Relaxed point defects in Ta4GaC2 (Cmcm)

Each is one defect in a periodic cell, named by the atoms that it adds and removes. Nearby atoms may have rearranged, and its site needn't be the most stable one. Unless it was free, the lattice is the bulk crystal's, which may come from another functional.

One interstitial He atom (C20Ga10HeTa40), relaxed in PBEsol with the lattice free:
71
Lattice="8.1346 -5.2479 0.0373 8.1346 5.2479 -0.0373 0 -0.0789 11.1544" pbc="T T T"
C 6.498 3.787 0.641
C 9.731 3.818 0.644
C 11.386 -1.461 0.679
C 4.875 -1.428 0.667
C 8.153 -1.43 0.682
Ta 11.362 2.498 1.138
Ta 9.749 -2.799 1.217
Ta 6.522 -2.75 1.175
Ta 4.875 2.43 1.172
Ta 8.135 2.449 1.18
Ga 13.009 1.115 2.506
Ga 8.11 -4.176 2.794
Ta 1.606 -0.906 2.795
Ta 4.875 -0.893 2.778
Ta 8.144 -0.906 2.795
Ta 11.393 -0.942 2.768
Ta 14.626 -0.942 2.768
Ga 3.242 1.084 2.765
Ga 6.508 1.084 2.765
Ga 9.775 1.072 2.757
Ta 11.377 2.45 4.32
Ta 6.507 -2.798 4.357
Ta 9.761 -2.83 4.397
Ta 4.875 2.437 4.357
Ta 8.123 2.418 4.359
He 13.009 0.322 4.458
C 4.875 -1.479 4.874
C 8.127 -1.49 4.887
C 11.409 -1.473 4.925
C 6.475 3.775 4.888
C 9.758 3.757 4.85
Ta 9.781 -0.058 5.543
Ta 16.238 -0.058 5.543
Ta 3.246 -0.059 5.574
Ta 6.504 -0.059 5.574
Ta 13.009 -0.22 6.075
C 8.14 1.358 6.234
C 11.394 1.369 6.222
C 6.491 -3.879 6.26
C 9.744 -3.89 6.272
C 4.875 1.361 6.252
Ta 11.389 -2.555 6.833
Ta 4.875 -2.522 6.764
Ta 8.129 -2.542 6.789
Ta 6.495 2.693 6.796
Ta 9.755 2.706 6.752
Ta 1.603 0.785 8.33
Ta 4.875 0.775 8.349
Ta 8.146 0.785 8.33
Ta 11.382 0.793 8.336
Ta 14.637 0.793 8.336
Ga 3.24 -1.192 8.366
Ga 6.51 -1.192 8.366
Ga 9.763 -1.201 8.395
Ga 8.122 4.047 8.358
Ga 13.009 -1.234 8.511
Ta 4.875 -2.554 9.936
Ta 8.13 -2.568 9.947
Ta 6.522 2.643 9.935
Ta 9.754 2.68 9.909
Ta 11.362 -2.605 9.972
C 4.875 1.317 10.443
C 8.15 1.32 10.444
C 11.389 1.342 10.44
C 6.495 -3.906 10.477
C 9.734 -3.928 10.482
Ta 3.235 -0.096 11.131
Ta 6.514 -0.096 11.131
Ta 9.76 -0.096 11.144
Ta 13.009 -0.096 11.115
Ta 8.124 5.152 11.107
